Relaxed structures: F-43m CdS(110) on Pnma K2SO4(010)

3 cells of CdS(110) on 1 of K2SO4(010), with [1-1-2] along [100]; the film is strained by +2.7% and −2.3% in the plane and −0.4% along its normal. The learned potential PET-MAD placed the film on the substrate, for up to three pairs of terminations. DFT then relaxed up to 6 Å on each side of the interface, with the rest of the substrate held and the rest of the film rigid, and the same atoms of each slab alone.

The interface (33 Cd, 28 K, 56 O and 47 S atoms), relaxed in r2SCAN+rVV10:
164
Lattice="7.3753 0 0 0 9.9218 0 0 0 56" pbc="T T F"
O 2.382 1.346 7.003
O 6.072 3.616 7.001
K 4.981 1.244 8.004
K 1.297 3.714 8.01
O 0.308 0.713 8.13
O 3.998 4.25 8.126
S 1.793 0.662 8.159
S 5.483 4.301 8.156
O 5.931 5.722 8.21
O 2.242 9.162 8.212
K 3.595 6.927 8.331
K 7.28 7.959 8.335
O 2.264 1.343 9.41
O 5.953 3.622 9.408
O 1.419 6.358 9.755
O 5.102 8.534 9.753
O 5.206 0.654 11.032
K 0.122 1.996 10.996
K 3.811 2.965 10.996
O 1.518 4.308 11.024
S 1.961 5.723 10.987
O 3.436 5.821 10.983
K 6.139 5.846 11.048
K 2.447 9.035 11.048
O 7.12 9.058 10.983
S 5.646 9.16 10.988
O 1.419 6.425 12.179
O 5.104 8.455 12.178
O 2.238 1.477 12.659
O 5.925 3.484 12.659
O 0.246 0.832 13.867
S 1.719 0.795 13.867
K 4.94 0.895 13.867
K 1.252 4.066 13.867
O 3.933 4.128 13.867
S 5.407 4.166 13.867
O 5.897 5.567 13.867
K 3.598 6.963 13.867
K 7.286 7.92 13.867
O 2.209 9.316 13.867
O 2.238 1.477 15.075
O 5.925 3.484 15.075
O 1.45 6.438 15.497
O 5.138 8.445 15.497
O 5.166 0.606 16.705
K 0.09 2.002 16.705
K 3.777 2.959 16.705
O 1.478 4.355 16.705
S 1.969 5.756 16.705
O 3.442 5.793 16.705
K 6.123 5.856 16.705
K 2.436 9.027 16.705
S 5.656 9.127 16.705
O 7.13 9.089 16.705
O 1.45 6.438 17.913
O 5.138 8.445 17.913
O 2.238 1.477 18.335
O 5.925 3.484 18.335
O 0.246 0.832 19.543
S 1.719 0.795 19.543
K 4.94 0.895 19.543
K 1.252 4.066 19.543
O 3.933 4.128 19.543
S 5.407 4.166 19.543
O 5.897 5.567 19.543
K 3.598 6.963 19.543
K 7.286 7.92 19.543
O 2.209 9.316 19.543
O 2.238 1.477 20.751
O 5.925 3.484 20.751
O 1.442 6.45 21.244
O 5.035 8.47 21.216
O 1.557 4.295 22.326
K 6.148 5.916 22.324
O 5.206 0.651 22.388
K 0.141 1.988 22.401
K 3.835 2.971 22.415
S 1.972 5.713 22.424
K 2.409 9.002 22.354
O 7.078 8.998 22.386
S 5.608 9.142 22.412
O 3.445 5.834 22.461
O 5.056 8.517 23.643
O 1.397 6.3 23.666
O 6.171 3.662 23.905
O 2.246 1.51 24.18
O 0.154 0.625 25.023
O 4.106 3.989 25.099
S 5.553 4.277 25.104
O 5.792 5.736 25.092
K 7.216 7.879 25.147
O 2.183 9.205 25.103
S 1.615 0.648 25.218
K 4.87 1.131 25.247
K 3.489 6.918 25.19
K 1.45 3.844 25.497
O 6.214 3.679 26.3
O 1.942 1.214 26.562
S 0.924 7.671 28.107
S 5.774 0.892 28.199
S 3.189 4.388 28.185
Cd 0.817 0.277 28.38
Cd 5.458 3.366 28.442
Cd 3.027 6.715 28.95
S 6.985 4.336 30.232
Cd 7.061 6.872 30.164
Cd 4.621 0.309 30.318
S 2.179 1.035 30.348
Cd 2.04 3.55 30.266
S 4.669 7.69 30.466
S 3.342 4.328 32.342
S 0.889 7.628 32.32
Cd 0.883 0.248 32.383
S 5.856 1.076 32.4
Cd 5.795 3.616 32.363
Cd 3.299 6.85 32.462
Cd 4.582 0.271 34.433
S 2.155 1.044 34.431
Cd 2.123 3.578 34.433
S 7.072 4.351 34.431
Cd 7.04 6.885 34.433
S 4.614 7.659 34.431
Cd 0.894 0.271 36.497
S 5.843 1.044 36.495
Cd 5.811 3.578 36.497
S 3.385 4.351 36.495
Cd 3.353 6.885 36.497
S 0.926 7.659 36.495
Cd 4.582 0.271 38.562
S 2.155 1.044 38.56
Cd 2.123 3.578 38.562
S 7.072 4.351 38.56
Cd 7.04 6.885 38.562
S 4.614 7.659 38.56
Cd 0.894 0.271 40.626
S 5.843 1.044 40.625
Cd 5.811 3.578 40.626
S 3.385 4.351 40.625
Cd 3.353 6.885 40.626
S 0.926 7.659 40.625
Cd 4.582 0.271 42.691
S 2.155 1.044 42.689
Cd 2.123 3.578 42.691
S 7.072 4.351 42.689
Cd 7.04 6.885 42.691
S 4.614 7.659 42.689
Cd 0.843 0.261 44.692
Cd 5.76 3.569 44.692
Cd 3.302 6.876 44.692
S 5.799 1.034 44.782
S 3.341 4.341 44.782
S 0.882 7.649 44.782
S 2.129 1.043 46.75
S 7.046 4.35 46.75
S 4.587 7.658 46.75
Cd 4.551 0.259 46.918
Cd 2.092 3.567 46.918
Cd 7.009 6.874 46.918
Cd 0.49 0.074 48.349
Cd 5.407 3.381 48.349
Cd 2.948 6.689 48.349
S 5.705 1.026 49.005
S 3.247 4.333 49.005
S 0.788 7.64 49.005

The strained slab of F-43m CdS(110) alone (33 Cd and 33 S atoms), relaxed in r2SCAN+rVV10:
66
Lattice="7.3753 0 0 0 9.9218 0 0 0 34.56" pbc="T T F"
S 5.715 1.016 6.836
S 3.257 4.324 6.836
S 0.799 7.631 6.836
Cd 0.501 0.066 7.486
Cd 5.418 3.373 7.486
Cd 2.959 6.68 7.486
Cd 4.556 0.254 8.922
Cd 2.098 3.561 8.922
Cd 7.015 6.868 8.922
S 2.133 1.036 9.091
S 7.05 4.343 9.091
S 4.591 7.651 9.091
Cd 0.843 0.257 11.146
S 5.799 1.029 11.06
Cd 5.76 3.564 11.146
S 3.34 4.336 11.06
Cd 3.301 6.871 11.146
S 0.882 7.643 11.06
Cd 4.577 0.268 13.152
S 2.151 1.042 13.15
Cd 2.119 3.576 13.152
S 7.068 4.349 13.15
Cd 7.035 6.883 13.152
S 4.609 7.657 13.15
Cd 0.889 0.268 15.217
S 5.838 1.042 15.215
Cd 5.806 3.576 15.217
S 3.38 4.349 15.215
Cd 3.348 6.883 15.217
S 0.921 7.657 15.215
Cd 4.577 0.268 17.281
S 2.151 1.042 17.279
Cd 2.119 3.576 17.281
S 7.068 4.349 17.279
Cd 7.035 6.883 17.281
S 4.609 7.657 17.279
Cd 0.889 0.268 19.346
S 5.838 1.042 19.344
Cd 5.806 3.576 19.346
S 3.38 4.349 19.344
Cd 3.348 6.883 19.346
S 0.921 7.657 19.344
Cd 4.577 0.268 21.41
S 2.151 1.042 21.409
Cd 2.119 3.576 21.41
S 7.068 4.349 21.409
Cd 7.035 6.883 21.41
S 4.609 7.657 21.409
Cd 0.839 0.259 23.411
Cd 5.755 3.566 23.411
Cd 3.297 6.874 23.411
S 5.795 1.032 23.502
S 3.336 4.339 23.502
S 0.878 7.646 23.502
S 2.124 1.041 25.47
S 7.041 4.348 25.47
S 4.582 7.655 25.47
Cd 4.546 0.257 25.637
Cd 2.087 3.564 25.637
Cd 7.004 6.872 25.637
Cd 0.485 0.072 27.069
Cd 5.402 3.379 27.069
Cd 2.943 6.686 27.069
S 5.7 1.024 27.724
S 3.242 4.331 27.724
S 0.784 7.638 27.724
